Relaxed surfaces of Ni20MoB6Zn2 (Imm2)

Miller indices refer to the conventional cell with roughly a = 7.4 Å, b = 10.4 Å, c = 7.4 Å. A slab's termination, or an adsorbate's site, needn't be the most stable one. Unless it was free, the lattice is the bulk crystal's, which may come from another functional.

A (011) slab (12 B, 2 Mo, 40 Ni and 4 Zn atoms), relaxed in RPBE with the first 41 atoms held:
58
Lattice="7.5169 0 0 3.6869 6.5506 0 0 0 25.9146" pbc="T T F"
Ni 0.002 0.001 6.035
Ni 4.995 0.039 6.114
Ni 2.484 4.334 6.114
Ni 2.492 0.004 6.184
Ni 1.226 2.17 6.184
Ni 6.233 2.199 6.162
Ni 4.973 4.353 6.162
Ni 3.702 2.164 6.895
Zn 7.474 4.37 6.94
B 2.03 1.187 7.742
B 5.347 1.338 7.741
B 3.788 4.003 7.741
Mo 9.913 5.796 8.042
Ni 7.467 1.423 8.172
Ni 4.902 5.809 8.172
Ni 3.742 0.088 8.417
Ni 1.912 3.218 8.417
Ni 5.547 3.243 8.42
Ni 1.99 1.164 9.827
Ni 5.476 1.162 9.844
Ni 3.698 4.202 9.844
Ni 7.479 2.888 10.108
Ni 6.185 5.101 10.108
Ni 8.74 5.11 10.078
B 3.74 0.196 10.512
B 2.005 3.163 10.512
B 5.434 3.177 10.522
Zn -0.001 -0.001 10.669
Ni 3.722 2.176 11.25
Ni 2.473 0.032 12.171
Ni 5.012 0.02 12.174
Ni 1.24 2.14 12.171
Ni 6.21 2.158 12.183
Ni 2.476 4.358 12.174
Ni 4.926 4.353 12.183
Ni 7.462 4.363 12.164
Ni 11.159 6.525 13.106
Zn 3.694 2.16 13.705
B 9.471 5.537 13.84
B 7.544 1.849 13.854
B 5.312 5.668 13.854
Mo 6.19 3.619 14.244
Ni 8.72 3.62 14.251
Ni 7.432 5.824 14.251
Ni 5.723 1.002 14.528
Ni 3.68 4.496 14.528
Ni 1.736 1.015 14.551
Ni 9.459 5.53 15.943
Ni 7.488 2.016 15.963
Ni 5.43 5.536 15.963
Ni 3.747 0.723 16.28
Ni 2.468 2.911 16.28
Ni 5.002 2.925 16.294
B 5.826 0.946 16.556
B 1.671 0.977 16.589
Zn 7.479 4.373 16.644
B 3.682 4.613 16.556
Ni 11.194 6.545 17.303

A (011) slab with H added as an adsorbate (12 B, 1 H, 2 Mo, 40 Ni and 4 Zn atoms), relaxed in RPBE with the first 40 atoms held:
59
Lattice="7.5169 0 0 3.6869 6.5506 0 0 0 25.9146" pbc="T T F"
Ni 11.194 6.545 6.117
B 1.671 0.977 6.829
Zn 7.478 4.372 6.774
B 5.826 0.948 6.864
B 3.684 4.613 6.864
Ni 3.748 0.722 7.141
Ni 2.468 2.912 7.141
Ni 5.005 2.926 7.136
Ni 7.488 2.018 7.456
Ni 5.431 5.536 7.456
Ni 9.459 5.53 7.475
Ni 1.736 1.015 8.866
Ni 5.723 1.003 8.89
Ni 3.681 4.495 8.89
Mo 6.203 3.627 9.194
Ni 8.715 3.622 9.173
Ni 7.431 5.818 9.173
B 7.544 1.849 9.561
B 9.471 5.537 9.575
B 5.312 5.668 9.561
Zn 3.694 2.16 9.709
Ni 11.159 6.525 10.309
Ni 2.473 0.032 11.244
Ni 5.012 0.02 11.24
Ni 1.24 2.14 11.244
Ni 6.21 2.158 11.231
Ni 2.476 4.358 11.24
Ni 4.926 4.353 11.231
Ni 7.462 4.363 11.25
Ni 3.722 2.176 12.164
Zn -0.001 -0.001 12.745
B 3.74 0.196 12.903
B 2.005 3.163 12.903
B 5.434 3.177 12.892
Ni 7.479 2.888 13.306
Ni 6.185 5.101 13.306
Ni 8.74 5.11 13.337
Ni 1.99 1.164 13.588
Ni 5.476 1.162 13.57
Ni 3.698 4.202 13.57
Ni 3.738 0.092 15.003
Ni 1.912 3.217 14.996
Ni 5.542 3.246 15
Ni 7.47 1.419 15.246
Ni 4.899 5.811 15.231
Mo 9.917 5.796 15.364
B 2.033 1.188 15.673
B 5.348 1.337 15.67
B 3.785 4.003 15.677
Ni 3.707 2.164 16.519
Zn 7.467 4.373 16.463
Ni 6.237 2.193 17.248
Ni 8.738 2.187 17.22
Ni 2.504 0.003 17.254
Ni 5.005 0.041 17.288
Ni 2.462 4.33 17.287
Ni 4.979 4.343 17.278
Ni 7.52 0.009 17.422
H 5.03 5.771 18.218

A (011) slab with H added as an adsorbate (12 B, 1 H, 2 Mo, 40 Ni and 4 Zn atoms), relaxed in RPBE with the first 40 atoms held:
59
Lattice="7.5169 0 0 3.6869 6.5506 0 0 0 25.9146" pbc="T T F"
Ni 11.194 6.545 6.117
B 1.671 0.977 6.829
Zn 7.478 4.372 6.774
B 5.826 0.948 6.864
B 3.684 4.613 6.864
Ni 3.748 0.722 7.141
Ni 2.468 2.912 7.141
Ni 5.005 2.926 7.136
Ni 7.488 2.018 7.456
Ni 5.431 5.536 7.456
Ni 9.459 5.53 7.475
Ni 1.736 1.015 8.866
Ni 5.723 1.003 8.89
Ni 3.681 4.495 8.89
Mo 6.203 3.627 9.194
Ni 8.715 3.622 9.173
Ni 7.431 5.818 9.173
B 7.544 1.849 9.561
B 9.471 5.537 9.575
B 5.312 5.668 9.561
Zn 3.694 2.16 9.709
Ni 11.159 6.525 10.309
Ni 2.473 0.032 11.244
Ni 5.012 0.02 11.24
Ni 1.24 2.14 11.244
Ni 6.21 2.158 11.231
Ni 2.476 4.358 11.24
Ni 4.926 4.353 11.231
Ni 7.462 4.363 11.25
Ni 3.722 2.176 12.164
Zn -0.001 -0.001 12.745
B 3.74 0.196 12.903
B 2.005 3.163 12.903
B 5.434 3.177 12.892
Ni 7.479 2.888 13.306
Ni 6.185 5.101 13.306
Ni 8.74 5.11 13.337
Ni 1.99 1.164 13.588
Ni 5.476 1.162 13.57
Ni 3.698 4.202 13.57
Ni 3.745 0.089 15.005
Ni 1.914 3.22 15.005
Ni 5.541 3.24 14.989
Ni 7.465 1.419 15.246
Ni 4.898 5.81 15.246
Mo 9.918 5.799 15.351
B 2.029 1.187 15.669
B 5.345 1.339 15.675
B 3.789 4.001 15.675
Zn 7.464 4.364 16.434
Ni 3.699 2.163 16.521
Ni 2.482 0.005 17.227
Ni 1.222 2.161 17.227
Ni 6.231 2.213 17.244
Ni 4.985 4.344 17.244
Ni 4.991 0.02 17.315
Ni 2.465 4.339 17.315
Ni 11.19 6.543 17.418
H 9.913 5.796 18.268

A (011) slab with H added as an adsorbate (12 B, 1 H, 2 Mo, 40 Ni and 4 Zn atoms), relaxed in RPBE with the first 41 atoms held:
59
Lattice="7.5169 0 0 3.6869 6.5506 0 0 0 25.9146" pbc="T T F"
Ni 0.002 0.001 6.035
Ni 4.995 0.039 6.114
Ni 2.484 4.334 6.114
Ni 2.492 0.004 6.184
Ni 1.226 2.17 6.184
Ni 6.233 2.199 6.162
Ni 4.973 4.353 6.162
Ni 3.702 2.164 6.895
Zn 7.474 4.37 6.94
B 2.03 1.187 7.742
B 5.347 1.338 7.741
B 3.788 4.003 7.741
Mo 9.913 5.796 8.042
Ni 7.467 1.423 8.172
Ni 4.902 5.809 8.172
Ni 3.742 0.088 8.417
Ni 1.912 3.218 8.417
Ni 5.547 3.243 8.42
Ni 1.99 1.164 9.827
Ni 5.476 1.162 9.844
Ni 3.698 4.202 9.844
Ni 7.479 2.888 10.108
Ni 6.185 5.101 10.108
Ni 8.74 5.11 10.078
B 3.74 0.196 10.512
B 2.005 3.163 10.512
B 5.434 3.177 10.522
Zn -0.001 -0.001 10.669
Ni 3.722 2.176 11.25
Ni 2.473 0.032 12.171
Ni 5.012 0.02 12.174
Ni 1.24 2.14 12.171
Ni 6.21 2.158 12.183
Ni 2.476 4.358 12.174
Ni 4.926 4.353 12.183
Ni 7.462 4.363 12.164
Ni 11.159 6.525 13.106
Zn 3.694 2.16 13.705
B 9.471 5.537 13.84
B 7.544 1.849 13.854
B 5.312 5.668 13.854
Mo 6.197 3.623 14.237
Ni 8.731 3.612 14.263
Ni 7.43 5.837 14.263
Ni 5.725 1.001 14.522
Ni 3.681 4.498 14.522
Ni 1.731 1.012 14.554
Ni 9.444 5.522 15.934
Ni 7.477 2.019 15.962
Ni 5.427 5.526 15.962
Ni 4.999 2.923 16.307
Ni 3.74 0.715 16.365
Ni 2.458 2.908 16.365
B 5.843 0.925 16.54
B 3.672 4.638 16.54
B 1.63 0.953 16.584
Zn 7.474 4.37 16.659
H 3.696 2.161 17.23
Ni 11.181 6.538 17.309

A (011) slab with OH added as an adsorbate (12 B, 1 H, 2 Mo, 40 Ni, 1 O and 4 Zn atoms), relaxed in RPBE with the first 41 atoms held:
60
Lattice="7.5169 0 0 3.6869 6.5506 0 0 0 25.9146" pbc="T T F"
Ni 0.002 0.001 6.035
Ni 4.995 0.039 6.114
Ni 2.484 4.334 6.114
Ni 2.492 0.004 6.184
Ni 1.226 2.17 6.184
Ni 6.233 2.199 6.162
Ni 4.973 4.353 6.162
Ni 3.702 2.164 6.895
Zn 7.474 4.37 6.94
B 2.03 1.187 7.742
B 5.347 1.338 7.741
B 3.788 4.003 7.741
Mo 9.913 5.796 8.042
Ni 7.467 1.423 8.172
Ni 4.902 5.809 8.172
Ni 3.742 0.088 8.417
Ni 1.912 3.218 8.417
Ni 5.547 3.243 8.42
Ni 1.99 1.164 9.827
Ni 5.476 1.162 9.844
Ni 3.698 4.202 9.844
Ni 7.479 2.888 10.108
Ni 6.185 5.101 10.108
Ni 8.74 5.11 10.078
B 3.74 0.196 10.512
B 2.005 3.163 10.512
B 5.434 3.177 10.522
Zn -0.001 -0.001 10.669
Ni 3.722 2.176 11.25
Ni 2.473 0.032 12.171
Ni 5.012 0.02 12.174
Ni 1.24 2.14 12.171
Ni 6.21 2.158 12.183
Ni 2.476 4.358 12.174
Ni 4.926 4.353 12.183
Ni 7.462 4.363 12.164
Ni 11.159 6.525 13.106
Zn 3.694 2.16 13.705
B 9.471 5.537 13.84
B 7.544 1.849 13.854
B 5.312 5.668 13.854
Mo 6.194 3.608 14.24
Ni 8.728 3.621 14.241
Ni 7.439 5.817 14.251
Ni 1.733 1.017 14.528
Ni 3.678 4.5 14.508
Ni 5.729 1.002 14.585
Ni 7.493 1.988 15.972
Ni 5.427 5.541 15.957
Ni 9.494 5.55 15.951
Ni 3.728 0.74 16.22
Ni 2.45 2.924 16.267
Ni 4.976 2.938 16.25
B 3.698 4.6 16.531
B 1.697 0.969 16.56
Zn 7.503 4.373 16.587
B 5.727 0.984 16.841
Ni 3.77 6.505 17.367
O 5.995 0.854 18.292
H 6.219 1.717 18.688

A (011) slab with OH added as an adsorbate (12 B, 1 H, 2 Mo, 40 Ni, 1 O and 4 Zn atoms), relaxed in RPBE with the first 40 atoms held:
60
Lattice="7.5169 0 0 3.6869 6.5506 0 0 0 25.9146" pbc="T T F"
Ni 11.194 6.545 6.117
B 1.671 0.977 6.829
Zn 7.478 4.372 6.774
B 5.826 0.948 6.864
B 3.684 4.613 6.864
Ni 3.748 0.722 7.141
Ni 2.468 2.912 7.141
Ni 5.005 2.926 7.136
Ni 7.488 2.018 7.456
Ni 5.431 5.536 7.456
Ni 9.459 5.53 7.475
Ni 1.736 1.015 8.866
Ni 5.723 1.003 8.89
Ni 3.681 4.495 8.89
Mo 6.203 3.627 9.194
Ni 8.715 3.622 9.173
Ni 7.431 5.818 9.173
B 7.544 1.849 9.561
B 9.471 5.537 9.575
B 5.312 5.668 9.561
Zn 3.694 2.16 9.709
Ni 11.159 6.525 10.309
Ni 2.473 0.032 11.244
Ni 5.012 0.02 11.24
Ni 1.24 2.14 11.244
Ni 6.21 2.158 11.231
Ni 2.476 4.358 11.24
Ni 4.926 4.353 11.231
Ni 7.462 4.363 11.25
Ni 3.722 2.176 12.164
Zn -0.001 -0.001 12.745
B 3.74 0.196 12.903
B 2.005 3.163 12.903
B 5.434 3.177 12.892
Ni 7.479 2.888 13.306
Ni 6.185 5.101 13.306
Ni 8.74 5.11 13.337
Ni 1.99 1.164 13.588
Ni 5.476 1.162 13.57
Ni 3.698 4.202 13.57
Ni 3.746 0.103 14.984
Ni 1.927 3.214 14.984
Ni 5.534 3.236 14.995
Ni 7.455 1.444 15.28
Ni 4.915 5.789 15.28
Mo 9.921 5.801 15.359
B 2.033 1.189 15.664
B 5.363 1.337 15.684
B 3.795 4.018 15.684
Zn 7.489 4.379 16.275
Ni 3.692 2.159 16.473
Ni 2.506 0.024 17.222
Ni 1.25 2.173 17.222
Ni 4.985 0.011 17.278
Ni 6.255 2.201 17.318
Ni 2.454 4.338 17.278
Ni 4.985 4.372 17.318
Ni 0.003 0.002 17.371
O 5.671 3.316 18.788
H 4.947 2.892 19.28
